Relaxed surfaces of CaTi4O6 (Cmcm)

Miller indices refer to the conventional cell with roughly a = 3.0 Å, b = 9.8 Å, c = 15.2 Å. A slab's termination, or an adsorbate's site, needn't be the most stable one. Unless it was free, the lattice is the bulk crystal's, which may come from another functional.

A (130) slab (12 Ca, 72 O and 48 Ti atoms), relaxed in r2SCAN:
132
Lattice="6.7303 0 0 0 15.0546 0 0 0 28.4636" pbc="T T F"
Ca 5.699 11.291 7.508
O 3.374 11.291 7.596
O 0.947 9.828 7.906
O 0.947 12.754 7.906
O 4.913 8.913 8.03
O 4.913 13.669 8.03
Ti 2.915 9.52 8.237
Ti 2.915 13.062 8.237
O 2.199 7.555 8.685
Ti 0.034 8.289 8.667
Ti 0.034 14.293 8.667
O 2.199 15.027 8.685
O 6.232 1.265 8.909
O 6.232 6.262 8.909
Ti 4.319 0.423 9.001
Ti 4.319 7.105 9.001
Ti 1.518 1.852 9.424
O 3.491 2.273 9.4
O 3.491 5.254 9.4
Ti 1.518 5.676 9.424
O 0.887 3.764 9.54
Ca 5.238 3.764 9.559
O 5.397 11.291 9.726
Ca 0.939 11.291 9.804
O 2.867 9.897 10.117
O 2.867 12.685 10.117
Ti 4.886 9.421 10.174
Ti 4.886 13.161 10.174
O 0.194 8.939 10.558
O 0.194 13.643 10.558
Ti 2.109 8.027 10.776
Ti 2.109 14.555 10.776
Ti 6.205 0.624 10.941
Ti 6.205 6.903 10.941
O 4.177 7.558 11.027
O 4.177 15.024 11.027
O 1.271 1.454 11.379
Ti 3.338 1.924 11.389
Ti 3.338 5.604 11.389
O 1.271 6.074 11.379
O 5.378 2.327 11.636
O 5.378 5.2 11.636
O 2.829 3.764 11.863
Ca 0.502 3.764 11.962
Ca 3.077 11.291 11.999
O 0.702 11.291 12.093
O 4.934 9.849 12.332
O 4.934 12.733 12.332
Ti 0.187 9.487 12.546
Ti 0.187 13.095 12.546
O 2.184 8.939 12.685
O 2.184 13.643 12.685
O 6.194 0.014 13.133
O 6.194 7.513 13.133
Ti 4.065 8.146 13.09
Ti 4.065 14.436 13.09
Ti 1.58 0.599 13.237
Ti 1.58 6.928 13.237
O 3.428 1.462 13.439
O 3.428 6.066 13.439
Ti 5.417 1.914 13.749
Ti 5.417 5.613 13.749
O 0.737 2.329 13.939
O 0.737 5.198 13.939
Ca 2.641 3.764 14.166
O 4.954 3.764 14.171
O 2.732 11.291 14.294
Ca 5.045 11.291 14.298
O 0.219 9.856 14.525
O 0.219 12.726 14.525
Ti 2.269 9.441 14.716
Ti 2.269 13.141 14.716
O 4.258 8.989 15.025
O 4.258 13.593 15.025
Ti 6.106 8.127 15.228
Ti 6.106 14.455 15.228
O 1.492 7.542 15.332
O 1.492 15.04 15.332
Ti 3.62 0.619 15.375
Ti 3.62 6.909 15.375
O 5.502 1.411 15.779
O 5.502 6.116 15.779
Ti 0.769 1.959 15.919
Ti 0.769 5.568 15.919
O 2.752 2.321 16.133
O 2.752 5.206 16.133
O 0.254 3.764 16.371
Ca 4.609 3.764 16.465
Ca 0.453 11.291 16.502
O 4.857 11.291 16.601
O 2.308 9.854 16.828
O 2.308 12.728 16.828
O 6.415 8.981 17.085
Ti 4.348 9.451 17.075
Ti 4.348 13.131 17.075
O 6.415 13.6 17.085
O 3.509 0.031 17.438
O 3.509 7.496 17.438
Ti 1.481 8.152 17.523
Ti 1.481 14.43 17.523
Ti 5.577 0.499 17.688
Ti 5.577 7.028 17.688
O 0.762 1.411 17.906
O 0.762 6.116 17.906
Ti 2.801 1.894 18.291
O 4.82 2.369 18.347
O 4.82 5.158 18.347
Ti 2.801 5.634 18.291
Ca 0.017 3.764 18.66
O 2.289 3.764 18.739
O 0.07 11.291 18.925
Ca 2.448 11.291 18.905
Ti 6.168 9.379 19.041
Ti 6.168 13.203 19.041
O 4.195 9.801 19.064
O 4.195 12.781 19.064
Ti 3.367 7.95 19.464
Ti 3.367 14.632 19.464
O 1.454 8.792 19.556
O 1.454 13.79 19.556
O 5.487 0.028 19.779
Ti 0.921 0.762 19.797
Ti 0.921 6.765 19.797
O 5.487 7.499 19.779
Ti 4.77 1.993 20.226
Ti 4.77 5.535 20.226
O 2.773 1.386 20.435
O 2.773 6.141 20.435
O 0.008 2.301 20.558
O 0.008 5.226 20.558
O 4.312 3.764 20.867
Ca 1.987 3.764 20.957

A (001) slab (4 Ca, 24 O and 16 Ti atoms), relaxed in r2SCAN:
44
Lattice="5.1573 0 0 1.7494 5.8038 0 0 0 30.0746" pbc="T T F"
O 2.448 2.269 7.372
Ca 3.746 0.496 7.706
O 5.35 1.508 8.938
Ti 1.776 2.663 8.886
O 6.192 4.461 8.871
Ti 2.786 5.452 9.541
O 3.372 3.55 9.835
O 2.679 0.873 9.9
Ti 5.054 4.66 10.635
Ti 4.329 1.969 10.654
O 0.984 2.893 11.23
O 5.023 0.022 11.342
Ti 1.747 0.976 11.841
Ti 2.733 3.993 11.855
O 3.354 2.103 12.588
O 4.263 5.106 12.716
Ti 5.07 3.239 13.07
Ti 4.173 0.291 13.297
O 0.745 1.35 13.576
O 1.666 4.28 13.597
Ca 2.307 2.476 14.991
O 4.426 3.414 15.015
O 3.551 0.512 15.05
Ca 3.182 5.378 15.074
O 0.791 1.378 16.468
O 1.62 4.252 16.489
Ti 5.048 3.193 16.768
Ti 4.195 0.337 16.995
O 3.388 2.204 17.349
O 4.229 5.005 17.478
Ti 1.859 1.091 18.21
Ti 2.622 3.878 18.224
O 5.898 2.925 18.723
O 1.859 5.795 18.835
Ti 4.18 1.758 19.43
Ti 5.204 4.871 19.412
O 2.498 0.648 20.23
O 3.554 3.775 20.166
Ti 1.911 2.549 20.524
O 6.225 4.41 21.127
O 5.317 1.559 21.194
Ti 2.652 5.565 21.18
Ca 4.621 3.398 22.359
O 3.323 5.171 22.693
